Relaxed structures: Ag2InO4

In Ag2InO4, every In atom was replaced by Al, Ga or Tl. Each began in the structure of Ag2InO4, and the atoms and the lattice relaxed within its symmetry.

Ag2AlO4 (I41/a), unstable to distortion according to a learned potential, relaxed in PBEsol (VASP):
{"group": "I4_1/a", "origin": 2, "cell": {"a": 5.445, "c": 10.29}, "sites": [["Ag", "8d", 0, 0, 0.5], ["Al", "4a", 0, 0.25, 0.125], ["O", "16f", 0.1611, 0.4539, 0.9161]]}

Ag2GaO4 (I41/a), unstable to distortion according to a learned potential, relaxed in PBEsol (VASP):
{"group": "I4_1/a", "origin": 2, "cell": {"a": 5.51, "c": 10.402}, "sites": [["Ag", "8d", 0, 0, 0.5], ["Ga", "4a", 0, 0.25, 0.125], ["O", "16f", 0.1682, 0.4463, 0.9157]]}

Ag2TlO4 (I41/a), relaxed in PBEsol (VASP):
{"group": "I4_1/a", "origin": 2, "cell": {"a": 5.87, "c": 10.2}, "sites": [["Ag", "8d", 0, 0, 0.5], ["O", "16f", 0.1587, 0.0596, 0.324], ["Tl", "4a", 0, 0.25, 0.125]]}

Ag2AlO4 (I41/a), held on the lattice of Ag2InO4, relaxed in r2SCAN (VASP):
{"group": "I4_1/a", "origin": 2, "cell": {"a": 5.784, "c": 10.053}, "sites": [["Ag", "8d", 0, 0, 0.5], ["Al", "4a", 0, 0.25, 0.125], ["O", "16f", 0.1657, 0.4707, 0.9128]]}

Ag2AlO4 (I41/a), held on the lattice of Ag2InO4, relaxed in PBEsol (VASP):
{"group": "I4_1/a", "origin": 2, "cell": {"a": 5.771, "c": 9.979}, "sites": [["Ag", "8d", 0, 0, 0.5], ["Al", "4a", 0, 0.25, 0.125], ["O", "16f", 0.1649, 0.4658, 0.9151]]}
